Relaxed surfaces of In2Se3 (P61)

Miller indices refer to the conventional cell with roughly a = 7.1 Å, c = 19.3 Å. A slab's termination, or an adsorbate's site, needn't be the most stable one. Unless it was free, the lattice is the bulk crystal's, which may come from another functional.

A (11-20) slab (36 In and 54 Se atoms), relaxed in r2SCAN+rVV10 with the first 30 atoms held:
90
Lattice="12.4564 0 0 0 19.3458 0 0 0 23.7148" pbc="T T F"
Se 10.302 12.495 10.766
Se 2.162 6.497 11.007
Se 6.038 0.342 11.132
In 10.52 9.666 11.109
In 2.149 9.129 11.18
Se 2.281 13.239 11.157
In 6.124 15.577 11.234
In 1.877 16.115 11.212
Se 5.968 12.946 11.309
In 10.412 2.68 11.36
Se 6.694 6.047 11.436
Se 10.554 0.049 11.458
In 6.288 3.218 11.454
Se 10.366 6.791 11.486
Se 1.689 18.944 11.572
Se 4.539 9.271 12.142
Se 8.319 16.464 12.229
Se 8.13 9.721 12.257
In 12.397 12.891 12.261
Se 11.991 15.719 12.279
Se 0.26 3.273 12.406
In 8.273 12.353 12.355
In 0.104 5.904 12.481
In 4.352 6.442 12.503
In 4.079 18.801 12.535
Se 3.948 3.567 12.558
Se 0.19 10.015 12.583
In 8.165 19.339 12.606
Se 4.066 16.17 12.707
Se 8.383 2.822 12.949
Se 8.231 13.783 7.023
Se 4.199 12.235 7.243
Se 0.201 5.594 7.326
Se 12.355 12.89 7.322
Se 4.444 7.18 7.416
Se 8.12 18.77 7.371
Se 12.243 0.528 7.514
Se 8.411 6.453 7.487
Se 3.993 19.241 7.475
In 8.021 16.23 7.778
In 0.038 3.167 8.132
In 8.51 8.893 8.109
In 4.498 9.663 8.068
In 12.157 15.171 8.24
In 4.233 2.212 8.295
Se 10.975 9.174 8.563
In 6.249 13.275 8.559
Se 1.918 16.405 8.617
Se 1.92 9.734 8.702
In 1.993 12.376 8.71
Se 6.437 3.382 8.752
Se 5.559 15.916 8.774
In 6.163 6.053 8.892
In 10.745 6.234 8.905
In 10.172 18.921 8.866
Se 10.026 3.462 9.003
In 1.888 19.249 8.974
Se 6.791 10.353 9.115
Se 10.221 16.294 9.36
Se 2.166 2.819 9.624
Se 4.062 12.492 14.091
Se 8.463 6.621 14.355
Se 11.894 0.68 14.599
In 4.34 9.576 14.741
Se 8.658 13.135 14.712
In 8.513 9.248 14.849
In 0.065 15.726 14.823
In 7.939 15.907 14.81
Se 0.669 6.243 14.941
Se 4.308 0.062 15.013
In 4.235 2.703 15.005
Se 12.248 13.055 14.963
Se 4.31 6.732 15.098
In 12.436 3.602 15.156
Se 7.71 18.847 15.152
In 1.996 11.884 15.42
In 6.528 5.498 15.475
In 6.19 12.84 15.582
In 10.174 18.566 15.606
In 1.731 19.336 15.647
In 10.663 6.557 15.937
Se 2.235 9.568 16.24
Se 6.442 10.201 16.201
Se 10.274 16.126 16.228
Se 10.564 9.097 16.344
Se 1.784 16.853 16.299
Se 6.33 3.217 16.393
Se 6.027 15.267 16.388
Se 2.03 2.562 16.472
Se 10.454 4.11 16.692

A (10-10) slab (24 In and 36 Se atoms), relaxed in r2SCAN+rVV10 with the first 20 atoms held:
60
Lattice="7.1917 0 0 0 19.3458 0 0 0 25.1295" pbc="T T F"
Se 2.083 15.719 11.14
In 2.443 12.891 11.327
Se 4.994 6.497 11.353
In 4.645 16.115 11.387
In 4.897 9.129 11.495
Se 5.022 13.239 11.541
Se 2.648 3.273 11.613
In 2.475 5.904 11.599
Se 4.302 18.944 11.605
Se 2.499 10.015 11.731
Se 1.097 0.342 13.398
Se 6.485 9.271 13.524
Se 0.948 12.946 13.517
In 1.12 15.577 13.53
Se 5.765 3.567 13.588
In 5.891 18.801 13.634
In 6.143 6.442 13.742
In 1.152 3.218 13.802
Se 5.793 16.17 13.777
Se 1.513 6.047 13.99
Se 2.221 16.534 6.634
Se 4.794 0.669 7.143
Se 2.603 9.007 7.122
Se 4.7 13.002 7.138
Se 5.218 5.654 7.159
Se 1.967 3.715 7.357
In 4.208 15.363 7.676
In 2.616 18.751 7.711
In 2.909 6.566 7.791
In 4.501 3.33 7.884
Se 1.385 12.494 8.986
Se 5.948 16.571 9.142
Se 5.957 9.725 9.202
In 1.446 9.662 9.308
In 5.981 12.371 9.28
In 5.815 0.069 9.547
In 1.03 2.963 9.596
Se 1.268 0.224 9.693
Se 1.066 6.67 9.674
Se 5.723 2.807 10.15
Se 5.064 12.48 14.979
Se 2.328 9.897 15.437
In 2.566 12.636 15.533
Se 2.53 16.343 15.456
In 4.973 9.742 15.582
In 4.807 2.698 15.849
In 2.15 19.335 15.822
Se 4.83 0.052 15.927
Se 4.839 6.898 15.987
Se 2.211 2.821 16.144
In 6.287 13.002 17.245
In 0.687 16.239 17.338
In 0.98 9.078 17.418
In 6.579 5.69 17.453
Se 1.629 13.388 17.772
Se 6.087 3.329 17.991
Se 5.994 10.342 17.986
Se 5.57 15.327 17.971
Se 0.993 18.68 18.007
Se 1.375 6.861 18.495

A (10-10) slab (36 In and 54 Se atoms), relaxed in r2SCAN+rVV10 with the first 38 atoms held:
90
Lattice="7.1917 0 0 0 19.3458 0 0 0 31.3577" pbc="T T F"
Se 2.648 3.273 11.613
In 2.475 5.904 11.599
Se 4.302 18.944 11.605
Se 2.499 10.015 11.731
Se 1.097 0.342 13.398
Se 6.485 9.271 13.524
Se 0.948 12.946 13.517
In 1.12 15.577 13.53
Se 5.765 3.567 13.588
In 5.891 18.801 13.634
In 6.143 6.442 13.742
In 1.152 3.218 13.802
Se 5.793 16.17 13.777
Se 1.513 6.047 13.99
Se 4.972 12.495 15.213
Se 2.347 9.721 15.419
Se 2.524 16.464 15.489
In 4.99 9.666 15.619
In 2.421 12.353 15.575
In 2.201 19.339 15.739
In 4.771 2.68 15.783
Se 4.845 0.049 15.939
Se 4.668 6.791 15.869
Se 2.219 2.822 16.145
Se 5.679 15.719 17.368
Se 1.399 6.497 17.581
In 6.039 12.891 17.556
In 1.049 16.115 17.615
In 1.301 9.129 17.724
Se 6.244 3.273 17.841
In 6.071 5.904 17.828
Se 1.426 13.239 17.769
Se 0.706 18.944 17.834
Se 6.094 10.015 17.959
Se 4.693 0.342 19.626
Se 4.544 12.946 19.745
Se 2.889 9.271 19.752
In 4.716 15.577 19.758
Se 2.223 16.53 6.64
Se 4.794 0.662 7.146
Se 5.225 5.639 7.14
Se 2.635 9.015 7.114
Se 4.758 13.032 7.071
Se 1.968 3.703 7.353
In 4.23 15.372 7.659
In 2.619 18.743 7.721
In 2.931 6.573 7.784
In 4.499 3.323 7.886
Se 1.428 12.497 8.945
Se 5.976 9.745 9.168
In 6.026 12.392 9.215
Se 5.946 16.58 9.152
In 1.463 9.65 9.296
In 5.818 0.063 9.546
In 1.032 2.961 9.592
Se 1.27 0.226 9.696
Se 1.083 6.674 9.654
Se 5.727 2.803 10.151
Se 2.074 15.722 11.118
Se 4.994 6.52 11.34
In 2.457 12.823 11.308
In 4.644 16.082 11.401
In 4.916 9.171 11.461
Se 5.043 13.272 11.463
Se 2.149 3.599 19.895
In 2.276 18.844 19.897
In 4.735 3.15 20.05
In 2.548 6.409 19.956
Se 2.197 16.193 20.018
Se 5.117 6.049 20.239
Se 1.465 12.476 21.206
Se 5.922 9.899 21.662
Se 6.109 16.347 21.703
In 1.374 9.736 21.812
In 6.16 12.634 21.765
In 1.166 2.719 22.143
In 5.729 19.323 22.062
Se 1.216 0.072 22.19
Se 1.246 6.907 22.206
Se 5.763 2.824 22.413
In 2.693 12.996 23.471
In 4.573 9.07 23.637
In 4.261 16.246 23.574
In 2.962 5.699 23.698
Se 5.224 13.376 24.004
Se 2.398 10.335 24.212
Se 1.967 15.311 24.218
Se 4.557 18.688 24.244
Se 2.433 3.359 24.286
Se 4.969 6.857 24.718

A (11-20) slab (60 In and 90 Se atoms), relaxed in r2SCAN+rVV10 with the first 60 atoms held:
150
Lattice="12.4564 0 0 0 19.3458 0 0 0 30.9066" pbc="T T F"
Se 4.539 9.271 12.142
Se 8.319 16.464 12.229
Se 8.13 9.721 12.257
In 12.397 12.891 12.261
Se 11.991 15.719 12.279
Se 0.26 3.273 12.406
In 8.273 12.353 12.355
In 0.104 5.904 12.481
In 4.352 6.442 12.503
In 4.079 18.801 12.535
Se 3.948 3.567 12.558
Se 0.19 10.015 12.583
In 8.165 19.339 12.606
Se 4.066 16.17 12.707
Se 8.383 2.822 12.949
Se 4.073 12.495 14.362
Se 8.39 6.497 14.603
Se 12.266 0.342 14.727
In 4.292 9.666 14.704
In 8.377 9.129 14.776
Se 8.509 13.239 14.753
In 12.352 15.577 14.83
In 8.105 16.115 14.808
Se 12.196 12.946 14.905
In 4.184 2.68 14.956
In 0.06 3.218 15.05
Se 0.466 6.047 15.032
Se 4.326 0.049 15.054
Se 4.138 6.791 15.082
Se 7.917 18.944 15.168
Se 10.767 9.271 15.738
Se 2.091 16.464 15.825
Se 1.902 9.721 15.853
In 6.169 12.891 15.857
Se 5.763 15.719 15.875
Se 6.488 3.273 16.002
In 2.045 12.353 15.951
In 6.332 5.904 16.076
In 10.58 6.442 16.099
In 10.308 18.801 16.131
Se 10.176 3.567 16.154
Se 6.418 10.015 16.179
In 1.936 19.339 16.202
Se 10.294 16.17 16.303
Se 2.155 2.822 16.545
Se 10.302 12.495 17.958
Se 2.162 6.497 18.199
Se 6.038 0.342 18.323
In 10.52 9.666 18.3
Se 2.281 13.239 18.349
In 2.149 9.129 18.372
In 6.124 15.577 18.426
In 1.877 16.115 18.404
Se 5.968 12.946 18.501
Se 10.554 0.049 18.65
In 10.412 2.68 18.552
In 6.288 3.218 18.646
Se 6.694 6.047 18.628
Se 10.366 6.791 18.678
Se 1.689 18.944 18.764
Se 8.166 13.935 6.833
Se 0.191 5.512 7.171
Se 4.191 12.234 7.197
Se 12.309 12.824 7.307
Se 8.144 18.871 7.271
Se 8.422 6.408 7.422
Se 4.433 7.183 7.377
Se 4.027 19.275 7.368
Se 12.335 0.506 7.456
In 8.003 16.343 7.703
In 0.128 3.134 8.15
In 8.531 8.838 8.081
In 4.542 9.659 8.072
In 12.067 15.099 8.223
In 4.167 2.195 8.351
In 6.228 13.412 8.409
Se 10.997 9.133 8.527
Se 1.918 16.226 8.575
Se 6.432 3.327 8.726
Se 1.967 9.708 8.72
In 1.984 12.341 8.657
In 10.203 18.984 8.745
In 6.155 5.988 8.786
In 10.786 6.166 8.783
Se 5.572 16.035 8.778
In 1.938 18.944 8.815
Se 10.109 3.401 9.021
Se 6.856 10.394 9.006
Se 10.196 16.349 9.3
Se 2.215 3.002 9.675
Se 10.312 12.444 10.743
Se 2.16 6.502 10.991
Se 6.031 0.363 11.111
In 10.561 9.605 11.088
Se 6.064 13.002 11.106
Se 2.267 13.215 11.091
In 2.133 9.112 11.22
In 6.114 15.606 11.249
In 1.898 16.071 11.217
Se 10.508 0.029 11.343
Se 6.657 6.063 11.338
In 10.415 2.64 11.414
In 6.314 3.257 11.427
Se 10.402 6.72 11.353
Se 1.721 18.887 11.421
Se 4.507 9.214 19.485
In 8.27 12.313 19.492
In 12.37 12.93 19.479
Se 8.176 9.702 19.564
Se 12.027 15.736 19.569
Se 8.282 16.393 19.554
In 0.115 5.934 19.658
In 4.33 6.398 19.689
In 4.095 18.785 19.686
Se 0.164 3.329 19.801
Se 3.962 3.542 19.816
Se 0.197 10.036 19.795
In 8.124 19.278 19.818
Se 4.068 16.174 19.915
Se 8.372 2.771 20.163
Se 4.013 12.675 21.232
Se 8.489 6.676 21.607
Se 11.829 0.721 21.9
Se 8.576 13.074 21.886
Se 0.657 6.362 22.128
In 4.29 9.272 22.091
In 0.073 15.661 22.121
In 7.898 15.839 22.123
Se 4.261 0.035 22.187
In 4.244 2.668 22.249
In 8.481 9.311 22.161
Se 12.252 12.999 22.181
Se 4.311 6.553 22.332
Se 7.687 18.806 22.38
In 0.001 3.739 22.498
In 2.061 11.868 22.555
In 6.618 5.426 22.684
In 6.101 12.807 22.757
In 10.154 18.511 22.825
In 1.686 19.332 22.835
In 10.681 6.671 23.203
Se 2.201 9.602 23.539
Se 6.349 10.179 23.45
Se 10.262 16.08 23.485
Se 1.795 16.856 23.53
Se 6.376 3.151 23.599
Se 10.541 9.198 23.636
Se 2.037 2.561 23.71
Se 6.037 15.185 23.735
Se 10.519 4.263 24.073

A (0001) slab (12 In and 18 Se atoms), relaxed in r2SCAN+rVV10 with the first 10 atoms held:
30
Lattice="7.1917 0 0 -3.5959 6.2282 0 0 0 31.3481" pbc="T T F"
In 2.475 4.079 13.619
Se 1.513 1.689 13.761
In -1.049 1.936 14.156
Se -2.197 4.326 14.211
Se 1.072 6.038 14.505
In -2.295 4.184 16.843
Se -0.706 2.155 16.985
In 4.99 0.06 17.381
Se 2.347 0.26 17.436
Se 2.499 3.948 17.73
Se 4.594 3.986 6.982
Se 1.235 5.994 7.618
Se 1.277 2.12 8.045
In 5.877 2.135 8.11
In -1.414 5.933 8.055
In 1.327 5.827 10.261
Se -1.21 5.57 10.721
Se 5.878 1.942 10.901
In 1.344 1.756 11.005
Se 2.862 3.92 10.966
Se 5.081 0.478 20.135
In 2.54 0.175 20.526
Se -2.111 4.006 20.499
Se 0.938 2.245 20.551
In 2.484 4.373 20.696
In 1.11 2.121 23.24
In -2.165 4.052 23.225
Se 2.742 0.1 23.343
Se 2.445 4.412 23.439
Se -1.128 2.078 24.402

A (10-11) slab (24 In and 36 Se atoms), relaxed in r2SCAN+rVV10 with the first 25 atoms held:
60
Lattice="7.1917 0 0 3.5959 20.3237 0 0 0 26.216" pbc="T T F"
In 2.443 9.787 10.998
In 5.797 16.482 11.244
In 6.143 2.908 11.32
Se 5.022 10.053 11.308
Se 1.513 2.456 11.435
Se 8.441 16.473 11.452
Se 9.275 12.537 11.686
Se 6.485 5.668 11.979
In 4.645 12.837 12.043
In 8.366 19.025 12.11
Se 5.815 19.05 12.498
Se 8.14 9.168 13.099
Se 4.302 15.463 13.117
Se 4.668 2.589 13.451
Se 2.347 5.516 13.921
In 8.312 11.669 13.918
In 4.99 5.402 14.095
Se 5.793 12.158 14.334
Se 9.84 18.959 14.251
Se 4.972 8.219 14.575
In 2.421 7.973 14.876
In 6.071 1.144 15.044
Se 1.399 1.784 14.991
In 5.891 14.706 15.005
Se 8.289 15.622 15.052
Se 4.901 11.15 6.964
Se 1.616 4.87 7.327
Se 9.278 14.29 7.78
Se 2.228 0.591 8.109
Se 5.776 7.368 8.083
In 4.285 13.157 8.264
Se 8.612 9.755 8.601
In 8.362 6.978 8.652
In 5.971 9.854 8.896
In 2.33 3.008 8.955
Se 4.942 3.615 9.113
Se 4.754 17.486 9.088
In 9.802 16.194 9.309
In 4.758 6.026 10.05
Se 6.009 13.82 10.068
Se 5.782 0.174 10.323
In 4.819 20.284 10.348
Se 2.515 6.915 10.885
In 1.321 4.291 16.005
Se 2.504 11.76 16.021
In 8.265 18.204 16.283
Se 6.044 5.105 16.512
Se 5.734 18.902 16.631
In 6.172 7.827 16.84
In 9.229 14.233 17.144
In 2.776 1.438 17.175
Se 1.557 8.195 17.28
Se 5.166 0.515 17.387
Se 4.773 14.578 17.383
In 4.348 17.072 17.594
In 7.841 10.875 17.782
Se 2.404 3.68 18.261
Se 5.543 9.862 18.27
Se 9.188 17.083 18.469
Se 8.083 13.092 19.102
